Relaxed point defects in TaNbC2 (R-3m)

Each is one defect in a periodic cell, named by the atoms that it adds and removes. Nearby atoms may have rearranged, and its site needn't be the most stable one. Unless it was free, the lattice is the bulk crystal's, which may come from another functional.

Cu in place of one Ta atom (C30CuNb15Ta14), relaxed in r2SCAN:
60
Lattice="-4.743 -8.215 0 4.743 -6.3895 -5.167 7.9049 0.9128 5.167" pbc="T T T"
C 1.623 -13.666 -3.858
C 3.166 -10.957 -3.89
C 4.73 -8.254 -3.863
C 3.137 -5.467 -3.857
Nb -1.524 -10.063 -2.623
Nb 1.604 -10.042 -2.564
Nb -0.001 -7.3 -2.583
Nb 3.172 -7.294 -2.605
Nb 6.282 -7.301 -2.624
Nb 4.738 -4.603 -2.62
Nb 3.209 -12.76 -2.535
Nb 4.756 -10.091 -2.544
Nb 1.526 -4.544 -2.54
C 1.585 -11.872 -1.269
C -3.133 -9.147 -1.309
C -0.002 -9.124 -1.272
C 3.17 -9.129 -1.261
C 6.33 -9.127 -1.263
C -1.584 -6.387 -1.264
C 1.581 -6.384 -1.265
C 4.742 -6.391 -1.268
C 7.908 -6.394 -1.27
C 3.156 -3.653 -1.275
C -0.019 -3.643 -1.256
C 4.758 -11.881 -1.241
Ta 6.338 -11.008 -0.003
Ta 9.466 -10.961 0.006
Ta 3.164 -10.948 0.031
Ta -1.619 -8.226 0
Ta 1.573 -8.213 -0.008
Ta 4.751 -8.228 -0.006
Ta 7.909 -8.209 -0.012
Ta 0.003 -5.477 0.018
Ta 3.157 -5.462 0.011
Ta 6.345 -5.476 0.009
Ta 9.543 -5.471 0.013
Ta -1.551 -2.707 0.005
Ta 1.559 -2.686 0.011
Ta 4.745 -2.745 -0.021
C 3.142 -1.816 1.248
C 7.921 -10.052 1.264
C 4.75 -10.037 1.282
C -0.002 -7.299 1.272
C 3.162 -7.303 1.274
C 6.324 -7.306 1.271
C 9.487 -7.308 1.271
C 1.577 -4.567 1.272
C 4.739 -4.565 1.268
C 7.909 -4.565 1.279
C 6.321 -1.819 1.273
Nb 3.146 -3.6 2.545
Nb 4.697 -0.935 2.545
Nb 3.153 -9.097 2.626
Nb 1.608 -6.412 2.63
Nb 4.73 -6.396 2.597
Nb 6.301 -3.649 2.574
C 3.169 -5.428 3.861
C 4.74 -2.735 3.896
C 6.289 -0.023 3.877
Cu 3.388 -7.148 5.079

Cu in place of one Nb atom (C30CuNb14Ta15), relaxed in r2SCAN:
60
Lattice="-4.743 -8.215 0 4.743 -6.3895 -5.167 7.9049 0.9128 5.167" pbc="T T T"
Ta 3.177 -9.131 -5.145
C 1.578 -13.694 -3.893
C 3.162 -10.959 -3.898
C 4.748 -8.216 -3.893
Nb 3.178 -12.778 -2.576
Nb 1.581 -10.049 -2.598
Nb 4.749 -10.037 -2.559
Nb -0.011 -7.324 -2.584
Nb 3.162 -7.298 -2.588
Nb 6.331 -7.309 -2.59
Nb 1.592 -4.565 -2.567
Nb 4.737 -4.553 -2.574
C 1.58 -11.869 -1.268
C 4.744 -11.866 -1.257
C -0.019 -9.122 -1.288
C 3.161 -9.124 -1.266
C 6.328 -9.126 -1.26
C 1.579 -6.388 -1.268
C 4.744 -6.39 -1.267
C 7.903 -6.39 -1.264
C 0.003 -3.655 -1.262
C 3.158 -3.655 -1.266
C -3.174 -9.16 -1.246
C -1.546 -6.369 -1.239
Ta 3.144 -10.95 -0.011
Ta 6.281 -10.935 0.041
Ta -1.62 -8.216 -0.035
Ta 1.541 -8.232 -0.026
Ta 4.73 -8.191 0.039
Ta 7.945 -8.237 -0.036
Ta 0.033 -5.471 0.037
Ta 3.18 -5.504 0.042
Ta 6.312 -5.483 0.01
Ta 9.485 -5.475 0.001
Ta 1.591 -2.782 0.033
Ta 4.724 -2.702 -0.032
C 6.344 -7.317 1.247
C 4.746 -4.526 1.245
C 4.724 -10.031 1.284
C 7.9 -10.042 1.266
C -0.001 -7.307 1.269
C 3.132 -7.322 1.259
C 9.485 -7.301 1.265
C 1.592 -4.579 1.294
C 7.901 -4.563 1.276
C 11.068 -4.563 1.27
C 3.166 -1.826 1.275
C 6.32 -1.823 1.268
Cu 5.027 -6.191 2.493
Nb 3.188 -9.099 2.588
Nb 6.306 -9.089 2.593
Nb 1.618 -6.379 2.597
Nb 3.169 -3.694 2.581
Nb 6.311 -3.641 2.59
Nb 4.74 -0.903 2.575
C 3.142 -5.472 3.921
C 4.756 -2.751 3.892
C 6.325 -0.005 3.899
Ta 3.172 -7.295 5.142
Ta 4.735 -4.599 5.136

Cu in place of one C atom (C29CuNb15Ta15), relaxed in r2SCAN:
60
Lattice="-4.743 -8.215 0 4.743 -6.3895 -5.167 7.9049 0.9128 5.167" pbc="T T T"
Ta 4.754 -6.396 -5.118
C 1.584 -13.685 -3.901
C 3.164 -10.957 -3.901
C 4.739 -8.219 -3.902
Nb 3.033 -7.374 -2.671
Nb 6.444 -7.372 -2.684
Nb 4.752 -4.423 -2.68
Nb 3.132 -12.795 -2.583
Nb -1.578 -10.034 -2.572
Nb 1.593 -10.048 -2.577
Nb 4.748 -10.007 -2.593
Nb -0.007 -7.304 -2.574
Nb 1.601 -4.579 -2.589
C 1.582 -11.864 -1.266
C 4.741 -11.867 -1.279
C -3.166 -9.118 -1.27
C 0.005 -9.127 -1.257
C 3.163 -9.132 -1.267
C 6.323 -9.131 -1.267
C -1.584 -6.392 -1.267
C 1.573 -6.389 -1.261
Cu 4.741 -6.389 -1.312
C 7.911 -6.386 -1.272
C -0.002 -3.653 -1.268
C 3.16 -3.65 -1.268
Ta 6.327 -10.964 -0.018
Ta 3.149 -10.947 -0.009
Ta -1.585 -8.204 -0.007
Ta 1.606 -8.205 0.004
Ta 7.888 -8.203 0.002
Ta -0.005 -5.486 0.011
Ta 9.496 -5.477 -0.012
Ta 4.741 -2.762 0.01
Ta 1.574 -2.738 -0.012
Ta 4.739 -8.343 0.109
Ta 3.05 -5.412 0.111
Ta 6.444 -5.413 0.096
C 7.906 -10.009 1.243
C 9.457 -7.321 1.243
C 3.194 -1.837 1.239
C 4.742 -10.078 1.294
C -0.001 -7.302 1.27
C 3.16 -7.305 1.273
C 6.32 -7.301 1.276
C 4.746 -4.564 1.275
C 11.069 -4.563 1.264
C 1.543 -4.548 1.297
C 7.937 -4.544 1.294
C 6.322 -1.821 1.272
Nb 4.727 -6.385 2.547
Nb 3.157 -9.113 2.593
Nb 1.592 -6.407 2.588
Nb 6.321 -3.656 2.586
Nb 3.17 -3.644 2.589
Nb 4.742 -0.904 2.574
C 3.168 -5.486 3.899
C 4.746 -2.737 3.895
C 6.329 0 3.898
Ta 4.744 -4.573 5.156
Ta 6.325 -1.821 5.164

Bi in place of one Ta atom (BiC30Nb15Ta14), relaxed in r2SCAN:
60
Lattice="-4.743 -8.215 0 4.743 -6.3895 -5.167 7.9049 0.9128 5.167" pbc="T T T"
C 3.179 -10.958 -3.876
C 1.658 -13.643 -3.839
C 4.736 -8.295 -3.834
Nb 3.208 -12.754 -2.568
Nb 4.753 -10.089 -2.562
Nb 1.579 -10.042 -2.576
Nb 0.004 -7.3 -2.581
Nb 3.142 -7.319 -2.518
Nb 6.365 -7.319 -2.532
Nb 1.549 -4.542 -2.547
Nb 4.744 -4.522 -2.53
C 1.597 -11.864 -1.257
C -3.086 -9.16 -1.336
C 0.014 -9.13 -1.28
C 3.166 -9.133 -1.259
C 6.325 -9.127 -1.27
C -1.582 -6.39 -1.274
C 1.575 -6.386 -1.267
C 4.745 -6.386 -1.267
C 7.91 -6.383 -1.265
C -0.013 -3.637 -1.26
C 3.167 -3.646 -1.275
C 4.766 -11.875 -1.239
Ta 3.166 -10.947 -0.005
Ta 6.303 -10.901 0.007
Bi -4.739 -8.213 0.002
Ta -1.518 -8.211 -0.003
Ta 1.585 -8.205 0.011
Ta 4.764 -8.219 0.003
Ta 7.904 -8.211 0.004
Ta 0.009 -5.476 -0.001
Ta 3.149 -5.468 -0.001
Ta 6.328 -5.481 -0.009
Ta 9.431 -5.475 0.005
Ta -3.131 -5.421 -0.001
Ta -1.604 -2.789 0.003
Ta 1.61 -2.786 -0.005
Ta 4.748 -2.739 0.007
C 3.147 -1.812 1.242
C 7.926 -10.05 1.263
C 4.746 -10.041 1.278
C 0.003 -7.304 1.269
C 3.169 -7.301 1.27
C 6.339 -7.301 1.27
C 9.495 -7.298 1.277
C 1.588 -4.56 1.273
C 4.747 -4.554 1.262
C 7.899 -4.557 1.283
C 10.999 -4.527 1.339
C 6.316 -1.823 1.26
Nb 3.168 -9.166 2.533
Nb 1.548 -6.368 2.535
Nb 4.772 -6.368 2.522
Nb 6.365 -9.146 2.551
Nb 3.161 -3.597 2.566
Nb 6.334 -3.646 2.58
Nb 4.705 -0.933 2.571
C 3.178 -5.392 3.837
C 6.255 -0.044 3.842
C 4.734 -2.729 3.879

Bi in place of one Nb atom (BiC30Nb14Ta15), relaxed in r2SCAN:
60
Lattice="-4.743 -8.215 0 4.743 -6.3895 -5.167 7.9049 0.9128 5.167" pbc="T T T"
Ta 3.159 -9.128 -5.157
Ta 1.579 -11.833 -5.105
Ta 4.73 -6.408 -5.097
C 1.582 -13.688 -3.888
C 3.179 -10.949 -3.884
C 4.746 -8.221 -3.884
Nb 3.175 -12.785 -2.594
Nb -1.549 -10.109 -2.589
Nb 1.578 -10.041 -2.576
Nb 4.754 -10.035 -2.588
Nb 0.082 -7.294 -2.587
Nb 3.157 -7.291 -2.571
Nb 6.359 -7.315 -2.581
Nb 1.588 -4.56 -2.583
Nb 4.718 -4.547 -2.583
C 1.586 -11.855 -1.28
C 4.74 -11.861 -1.253
C -0.016 -9.114 -1.299
C 3.153 -9.128 -1.28
C 6.33 -9.131 -1.261
C 1.579 -6.393 -1.266
C 4.75 -6.388 -1.276
C 7.922 -6.388 -1.267
C 3.169 -3.643 -1.262
C -3.169 -9.188 -1.21
C -1.524 -6.351 -1.213
C 0.016 -3.654 -1.236
Ta 4.753 -8.244 -0.06
Ta 3.13 -5.458 -0.059
Ta 6.345 -5.455 -0.067
Ta 3.174 -10.949 -0.006
Ta 6.301 -10.936 0.032
Ta 1.555 -8.234 -0.002
Ta 7.936 -8.228 -0.029
Ta 0.035 -5.453 0.006
Ta 9.49 -5.475 0.002
Ta 1.587 -2.778 0.013
Ta 4.745 -2.694 -0.009
Ta -1.541 -8.229 0.062
C 3.113 -7.336 1.216
C 6.383 -7.325 1.21
C 4.759 -4.499 1.213
C 6.316 -1.818 1.239
C 4.729 -10.024 1.275
C 7.907 -10.033 1.264
C 0.01 -7.294 1.269
C 9.498 -7.303 1.256
C 1.605 -4.574 1.301
C 7.9 -4.565 1.263
C 11.058 -4.56 1.27
C 3.164 -1.83 1.265
Nb 3.125 -9.2 2.588
Nb 1.507 -6.392 2.59
Bi 4.747 -6.387 2.585
Nb 3.138 -3.578 2.593
Nb 6.37 -3.575 2.581
Nb 4.744 -0.912 2.586
C 4.766 -2.75 3.894
C 6.336 0.006 3.907
C 3.111 -5.449 3.96

Bi in place of one C atom (BiC29Nb15Ta15), relaxed in r2SCAN:
60
Lattice="-4.743 -8.215 0 4.743 -6.3895 -5.167 7.9049 0.9128 5.167" pbc="T T T"
Ta 4.746 -6.39 -5.149
C 1.598 -13.68 -3.909
C 3.142 -10.944 -3.915
C 4.731 -8.213 -3.903
Nb 0.038 -12.479 -2.756
Nb 6.571 -7.437 -2.772
Nb 2.905 -7.462 -2.743
Nb 3.179 -12.765 -2.599
Nb -1.556 -10.021 -2.559
Nb 1.577 -10.031 -2.6
Nb 4.737 -10.039 -2.596
Nb -0.004 -7.318 -2.566
Nb 1.594 -4.567 -2.591
C 1.606 -11.862 -1.273
C 4.735 -11.862 -1.264
C -3.156 -9.125 -1.263
C 0.019 -9.124 -1.266
C 6.3 -9.119 -1.279
C -1.573 -6.386 -1.259
Bi 4.738 -6.385 -1.335
C 7.909 -6.371 -1.3
C 3.189 -3.656 -1.251
C 3.148 -9.128 -1.248
C 1.581 -6.401 -1.23
C 0.005 -3.653 -1.243
Ta 3.164 -10.954 0.013
Ta 6.318 -10.972 -0.041
Ta -1.567 -8.211 -0.028
Ta 1.578 -8.218 0.026
Ta 7.897 -8.206 -0.007
Ta -0.022 -5.481 0.032
Ta 9.5 -5.461 -0.032
Ta 1.586 -2.721 -0.013
Ta 4.759 -2.741 0.016
Ta 4.726 -8.449 0.212
Ta 2.966 -5.362 0.232
Ta 6.54 -5.351 0.19
C 7.889 -9.944 1.171
C 9.399 -7.332 1.169
C 3.265 -1.87 1.191
C 4.766 -10.136 1.349
C 0.004 -7.3 1.271
C 3.155 -7.306 1.299
C 6.305 -7.287 1.273
C 4.766 -4.568 1.288
C 11.09 -4.571 1.272
C 1.48 -4.511 1.335
C 6.352 -1.831 1.287
C 8.003 -4.528 1.35
Nb 3.168 -9.131 2.619
Nb 1.576 -6.393 2.616
Nb 4.736 -6.386 2.593
Nb 3.168 -3.652 2.588
Nb 6.346 -3.644 2.6
Nb 4.772 -0.911 2.552
C 3.169 -5.476 3.901
C 4.75 -2.734 3.868
C 6.327 -0.003 3.896
Ta 4.745 -4.548 5.134
Ta 6.313 -1.833 5.151

Mo in place of one Ta atom (C30MoNb15Ta14), relaxed in r2SCAN:
60
Lattice="-4.743 -8.215 0 4.743 -6.3895 -5.167 7.9049 0.9128 5.167" pbc="T T T"
Ta 1.563 -11.877 -5.159
C 1.592 -13.686 -3.892
C 3.158 -10.952 -3.905
C 4.739 -8.225 -3.892
Nb 3.179 -12.767 -2.567
Nb -1.56 -10.05 -2.6
Nb 4.741 -10.056 -2.574
Nb 1.588 -10.038 -2.573
Nb 0 -7.302 -2.584
Nb 3.171 -7.298 -2.606
Nb 6.303 -7.294 -2.605
Nb 1.56 -4.554 -2.567
Nb 4.745 -4.58 -2.606
C 1.577 -11.87 -1.271
C 4.746 -11.868 -1.27
C -3.153 -9.134 -1.278
C -0.003 -9.124 -1.267
C 3.164 -9.124 -1.269
C 6.325 -9.125 -1.267
C -1.588 -6.391 -1.263
C 1.585 -6.391 -1.27
C 4.743 -6.388 -1.276
C 7.904 -6.392 -1.269
C 3.161 -3.653 -1.271
C 0.003 -3.646 -1.267
Ta 3.159 -10.955 0.01
Ta 6.327 -10.978 -0.012
Ta -1.603 -8.222 -0.001
Ta 1.578 -8.216 -0.001
Ta 4.742 -8.217 -0.001
Ta 7.909 -8.213 0.002
Ta -0.004 -5.479 -0.002
Ta 3.163 -5.475 0.001
Ta 6.327 -5.475 0.001
Ta 9.508 -5.469 0.001
Ta -1.563 -2.728 -0.008
Ta 1.578 -2.713 0.012
Ta 4.746 -2.737 -0.01
Mo 0 0 0
C 4.744 -10.038 1.271
C 7.901 -10.045 1.267
C 0.001 -7.3 1.269
C 3.162 -7.303 1.276
C 6.32 -7.301 1.27
C 9.493 -7.3 1.263
C 1.58 -4.567 1.267
C 4.74 -4.568 1.269
C 7.908 -4.568 1.267
C 11.058 -4.558 1.278
C 3.159 -1.824 1.27
C 6.328 -1.821 1.271
Nb 3.16 -9.111 2.606
Nb 1.602 -6.397 2.605
Nb 4.733 -6.394 2.606
Nb 6.317 -3.653 2.573
Nb 3.164 -3.635 2.574
Nb 4.725 -0.924 2.567
C 3.166 -5.467 3.892
C 4.747 -2.74 3.905
C 6.313 -0.006 3.892

Mo in place of one Nb atom (C30MoNb14Ta15), relaxed in r2SCAN:
60
Lattice="-4.743 -8.215 0 4.743 -6.3895 -5.167 7.9049 0.9128 5.167" pbc="T T T"
Ta 3.166 -9.127 -5.163
C 1.581 -13.691 -3.907
C 3.158 -10.955 -3.901
C 4.743 -8.212 -3.901
Nb 3.157 -12.781 -2.582
Nb 1.584 -10.04 -2.591
Nb 4.74 -10.041 -2.576
Nb 3.167 -7.3 -2.585
Nb 6.32 -7.295 -2.584
Nb 1.579 -4.566 -2.583
Nb 4.747 -4.571 -2.583
C 1.581 -11.87 -1.266
C 4.746 -11.869 -1.269
C -3.163 -9.126 -1.27
C -0.001 -9.127 -1.263
C 3.165 -9.126 -1.266
C 6.325 -9.128 -1.268
C -1.581 -6.39 -1.271
C 1.581 -6.388 -1.269
C 4.743 -6.391 -1.26
C 7.902 -6.387 -1.267
C -0.003 -3.65 -1.274
C 3.162 -3.652 -1.269
Ta 3.157 -10.955 -0.004
Ta 6.314 -10.948 0.016
Ta -1.596 -8.209 -0.012
Ta 1.572 -8.22 -0.012
Ta 4.741 -8.205 0.011
Ta 7.915 -8.22 -0.016
Ta 0.009 -5.472 0.012
Ta 3.176 -5.483 0.012
Ta 6.319 -5.48 0.015
Ta 9.486 -5.477 0
Ta 1.581 -2.746 0.01
Ta 4.743 -2.731 -0.01
C 4.747 -10.036 1.269
C 7.904 -10.04 1.268
C 0 -7.303 1.269
C 3.162 -7.302 1.271
C 6.323 -7.303 1.269
C 9.483 -7.3 1.269
C 1.582 -4.565 1.263
C 4.744 -4.565 1.27
C 7.899 -4.567 1.273
C 11.07 -4.566 1.267
C 3.162 -1.825 1.269
C 6.327 -1.827 1.274
Nb 3.181 -9.116 2.578
Nb 6.321 -9.105 2.592
Nb 1.598 -6.381 2.582
Mo 4.743 -6.389 2.584
Nb 7.888 -6.398 2.585
Nb 3.165 -3.674 2.575
Nb 6.305 -3.663 2.589
Nb 4.745 -0.911 2.583
C 3.163 -5.476 3.898
C 4.739 -2.743 3.898
C 6.33 0.003 3.894
Ta 3.167 -7.299 5.152
Ta 4.745 -4.574 5.156

Mo in place of one C atom (C29MoNb15Ta15), relaxed in r2SCAN:
60
Lattice="-4.743 -8.215 0 4.743 -6.3895 -5.167 7.9049 0.9128 5.167" pbc="T T T"
Ta 1.592 -11.859 -5.156
Ta 3.16 -9.138 -5.142
C 3.156 -10.95 -3.881
C 1.547 -13.718 -3.799
C 4.744 -8.172 -3.797
C 3.203 -5.5 -3.78
Nb 3.181 -12.756 -2.586
Nb 4.731 -10.053 -2.587
Nb 1.588 -10.043 -2.581
Nb 1.585 -4.558 -2.579
Nb -0.012 -12.309 -2.514
Nb 6.736 -7.553 -2.526
Nb 2.737 -7.52 -2.5
Mo 4.745 -6.393 -2.334
C 6.353 -9.194 -1.255
C 7.97 -6.382 -1.258
C 4.756 -11.874 -1.245
C 1.622 -11.83 -1.23
C 3.137 -9.171 -1.218
C -3.166 -9.112 -1.236
C -0.017 -9.108 -1.243
C -1.607 -6.393 -1.235
C 1.496 -6.386 -1.227
C -0.005 -3.644 -1.244
C 3.127 -3.589 -1.236
Ta 3.165 -10.952 -0.004
Ta 6.316 -10.939 -0.011
Ta -1.588 -8.21 0.006
Ta 4.734 -8.238 0.023
Ta 7.914 -8.22 0.032
Ta 0.006 -5.473 0.021
Ta 3.145 -5.47 0.024
Ta 6.34 -5.461 0.006
Ta 9.467 -5.478 -0.002
Ta 1.593 -2.756 -0.002
Ta 4.76 -2.727 0.038
Ta 1.566 -8.218 0.06
C 7.88 -9.943 1.195
C 6.286 -7.286 1.237
C 9.391 -7.33 1.196
C 3.271 -1.876 1.211
C 4.74 -10.032 1.274
C -0.006 -7.301 1.295
C 3.164 -7.299 1.267
C 1.59 -4.575 1.269
C 4.762 -4.589 1.253
C 7.904 -4.569 1.275
C 6.356 -1.837 1.296
Nb 3.181 -9.118 2.617
Nb 6.269 -9.04 2.594
Nb 1.585 -6.389 2.61
Nb 4.723 -6.39 2.57
Nb 7.789 -6.393 2.586
Nb 3.213 -3.756 2.587
Nb 6.329 -3.667 2.597
Nb 4.857 -0.894 2.613
C 3.175 -5.492 3.928
C 4.771 -2.754 3.897
C 6.34 0.001 3.931
Ta 3.153 -7.307 5.149

Ca in place of one Ta atom (C30CaNb15Ta14), relaxed in r2SCAN:
60
Lattice="-4.743 -8.215 0 4.743 -6.3895 -5.167 7.9049 0.9128 5.167" pbc="T T T"
C 3.168 -10.957 -3.892
C 1.658 -13.645 -3.841
C 4.734 -8.302 -3.835
Nb 3.195 -12.767 -2.553
Nb -1.542 -10.055 -2.611
Nb 4.753 -10.077 -2.557
Nb 1.595 -10.044 -2.576
Nb 0 -7.302 -2.584
Nb 3.158 -7.302 -2.574
Nb 6.319 -7.302 -2.59
Nb 4.749 -4.566 -2.586
Nb 1.542 -4.55 -2.556
C 1.587 -11.87 -1.265
C -3.09 -9.168 -1.339
C 0.004 -9.128 -1.277
C 3.166 -9.13 -1.263
C 6.327 -9.125 -1.267
C -1.578 -6.384 -1.274
C 1.577 -6.386 -1.267
C 4.743 -6.389 -1.264
C 7.905 -6.392 -1.267
C 3.16 -3.653 -1.276
C -0.022 -3.646 -1.261
C 4.758 -11.875 -1.241
Ta 3.162 -10.953 0.01
Ta 6.326 -10.966 -0.001
Ta 9.482 -10.955 0
Ta -1.588 -8.219 -0.007
Ta 1.577 -8.215 -0.002
Ta 4.747 -8.221 -0.004
Ta 7.904 -8.213 -0.006
Ta 0.001 -5.479 0.006
Ta 3.158 -5.471 0.004
Ta 6.328 -5.477 0.002
Ta 9.493 -5.473 0.007
Ta -1.577 -2.737 0
Ta 1.579 -2.726 0.001
Ta 4.743 -2.739 -0.01
Ca 0 0 0
C 3.147 -1.817 1.241
C 4.745 -10.039 1.276
C 7.927 -10.045 1.261
C 0 -7.3 1.267
C 3.162 -7.302 1.264
C 6.328 -7.306 1.267
C 9.483 -7.308 1.274
C 1.578 -4.567 1.267
C 4.739 -4.562 1.263
C 7.901 -4.563 1.277
C 10.995 -4.524 1.339
C 6.318 -1.822 1.265
Nb 3.156 -9.125 2.586
Nb 1.586 -6.389 2.59
Nb 4.747 -6.389 2.574
Nb 3.152 -3.615 2.557
Nb 6.31 -3.647 2.576
Nb 4.71 -0.925 2.553
C 3.171 -5.39 3.835
C 6.247 -0.047 3.841
C 4.737 -2.735 3.892

Ca in place of one Nb atom (C30CaNb14Ta15), relaxed in r2SCAN:
60
Lattice="-4.743 -8.215 0 4.743 -6.3895 -5.167 7.9049 0.9128 5.167" pbc="T T T"
Ta 3.172 -9.128 -5.156
Ta 4.748 -6.388 -5.154
C 1.584 -13.689 -3.886
C 3.171 -10.951 -3.891
C 4.748 -8.216 -3.89
Nb 3.172 -12.778 -2.583
Nb -1.575 -10.044 -2.582
Nb 1.582 -10.038 -2.588
Nb 4.752 -10.038 -2.575
Nb 0.017 -7.305 -2.592
Nb 3.161 -7.297 -2.581
Nb 6.339 -7.307 -2.587
Nb 1.588 -4.564 -2.581
Nb 4.737 -4.555 -2.578
C 1.584 -11.861 -1.275
C 4.744 -11.863 -1.259
C -0.012 -9.116 -1.297
C 3.161 -9.125 -1.273
C 6.331 -9.126 -1.264
C 1.583 -6.386 -1.269
C 4.749 -6.387 -1.278
C 7.914 -6.389 -1.268
C 0.01 -3.652 -1.257
C 3.164 -3.649 -1.269
C -3.165 -9.193 -1.213
C -1.517 -6.35 -1.216
Ta 3.16 -10.95 -0.008
Ta 6.3 -10.938 0.027
Ta -1.579 -8.213 0.002
Ta 1.558 -8.223 -0.017
Ta 4.744 -8.21 -0.002
Ta 7.937 -8.226 -0.024
Ta -3.156 -5.477 0.004
Ta 0.031 -5.465 0.019
Ta 3.167 -5.473 0.001
Ta 6.328 -5.474 -0.01
Ta 9.49 -5.474 0.002
Ta 1.593 -2.767 0.021
Ta 4.739 -2.705 -0.017
C 3.107 -7.337 1.219
C 6.384 -7.331 1.212
C 4.754 -4.494 1.216
C 4.725 -10.031 1.279
C 7.906 -10.038 1.267
C 0.006 -7.301 1.272
C 9.493 -7.301 1.262
C 1.601 -4.571 1.3
C 7.909 -4.558 1.265
C 11.066 -4.56 1.271
C 3.168 -1.823 1.272
C 6.323 -1.82 1.261
Nb 3.16 -9.14 2.586
Nb 1.572 -6.382 2.595
Ca 4.747 -6.387 2.585
Nb 3.165 -3.642 2.585
Nb 6.335 -3.634 2.584
Nb 4.744 -0.908 2.584
C 4.769 -2.744 3.892
C 6.328 -0.001 3.905
C 3.11 -5.444 3.958

Ca in place of one C atom (C29CaNb15Ta15), relaxed in r2SCAN:
60
Lattice="-4.743 -8.215 0 4.743 -6.3895 -5.167 7.9049 0.9128 5.167" pbc="T T T"
Ta 4.759 -6.396 -5.089
C 1.602 -13.671 -3.896
C 3.167 -10.937 -3.904
C 4.74 -8.17 -3.844
Nb 2.779 -7.333 -2.812
Nb 6.695 -7.336 -2.82
Nb 3.154 -12.75 -2.593
Nb 1.588 -10.052 -2.586
Nb 4.753 -10.008 -2.59
Nb 1.577 -4.564 -2.579
Nb 4.764 -4.388 -2.634
Nb -1.543 -10.035 -2.514
Ca 4.732 -7.033 -1.587
C 1.597 -11.85 -1.268
C 4.749 -11.842 -1.277
C 0.032 -9.11 -1.258
C 6.271 -9.057 -1.258
C 3.217 -9.048 -1.261
C -1.581 -6.365 -1.262
C 7.906 -6.37 -1.282
C 3.174 -3.655 -1.257
C -3.161 -9.104 -1.247
C 1.574 -6.37 -1.246
C -0.006 -3.641 -1.243
Ta 9.478 -5.447 -0.072
Ta 3.152 -10.956 -0.008
Ta 6.34 -10.989 -0.005
Ta -1.545 -8.169 -0.046
Ta 1.647 -8.188 -0.01
Ta 7.868 -8.202 -0.014
Ta 11.053 -8.231 0.001
Ta -3.154 -5.48 0.006
Ta 0.011 -5.465 0.034
Ta 1.588 -2.741 -0.026
Ta 4.771 -2.738 0.016
Ta 3.084 -5.363 0.129
Ta 6.422 -5.373 0.092
Ta 4.745 -8.441 0.378
C 9.365 -7.342 1.179
C 3.288 -1.847 1.183
C 7.904 -10.018 1.268
C 0.031 -7.283 1.264
C 3.163 -7.285 1.296
C 6.303 -7.281 1.291
C 11.057 -4.553 1.271
C 1.571 -4.533 1.293
C 4.763 -4.548 1.285
C 7.897 -4.538 1.28
C 6.345 -1.81 1.28
C 4.739 -10.142 1.375
Nb 1.597 -6.372 2.583
Nb 4.698 -6.36 2.591
Nb 7.847 -6.386 2.588
Nb 3.187 -3.642 2.587
Nb 6.319 -3.649 2.604
Nb 4.794 -0.876 2.571
Nb 3.132 -9.109 2.66
C 3.165 -5.46 3.917
C 4.741 -2.729 3.897
C 6.331 0.021 3.91

Au in place of one Ta atom (AuC30Nb15Ta14), relaxed in r2SCAN:
60
Lattice="-4.743 -8.215 0 4.743 -6.3895 -5.167 7.9049 0.9128 5.167" pbc="T T T"
C 3.167 -10.958 -3.887
C 1.664 -13.642 -3.838
C 4.729 -8.31 -3.824
Nb 1.593 -10.04 -2.572
Nb 0 -7.302 -2.584
Nb 3.163 -7.303 -2.577
Nb 6.311 -7.295 -2.6
Nb 4.746 -4.58 -2.598
Nb 3.222 -12.749 -2.529
Nb 4.756 -10.11 -2.538
Nb 1.513 -4.536 -2.524
C 1.588 -11.872 -1.268
C -3.088 -9.168 -1.348
C 0.003 -9.127 -1.278
C 3.168 -9.131 -1.262
C 6.325 -9.126 -1.268
C -1.59 -6.389 -1.268
C 1.578 -6.386 -1.268
C 4.741 -6.389 -1.273
C 7.907 -6.391 -1.269
C 3.157 -3.654 -1.278
C -0.021 -3.634 -1.256
C 4.767 -11.882 -1.237
Ta 6.331 -10.982 -0.007
Ta 3.161 -10.945 0.022
Ta 9.477 -10.948 0.005
Ta -1.596 -8.223 -0.009
Ta 1.573 -8.208 -0.007
Ta 4.755 -8.225 -0.009
Ta 7.904 -8.21 -0.009
Ta 0.001 -5.482 0.009
Ta 3.15 -5.467 0.009
Ta 6.332 -5.484 0.007
Ta 9.501 -5.469 0.009
Ta -1.572 -2.743 -0.005
Ta 1.574 -2.71 0.007
Ta 4.744 -2.746 -0.022
Au 0 0 0
C 3.138 -1.809 1.237
C 7.926 -10.058 1.256
C 4.748 -10.038 1.278
C -0.002 -7.301 1.269
C 3.164 -7.302 1.273
C 6.327 -7.306 1.268
C 9.495 -7.303 1.268
C 1.58 -4.565 1.268
C 4.737 -4.561 1.262
C 7.902 -4.565 1.278
C 10.993 -4.524 1.348
C 6.316 -1.82 1.268
Nb 6.392 -9.156 2.524
Nb 3.149 -3.581 2.538
Nb 4.683 -0.943 2.529
Nb 3.159 -9.112 2.598
Nb 1.594 -6.397 2.6
Nb 4.742 -6.389 2.577
Nb 6.312 -3.652 2.572
C 3.176 -5.381 3.824
C 6.241 -0.05 3.838
C 4.738 -2.733 3.887
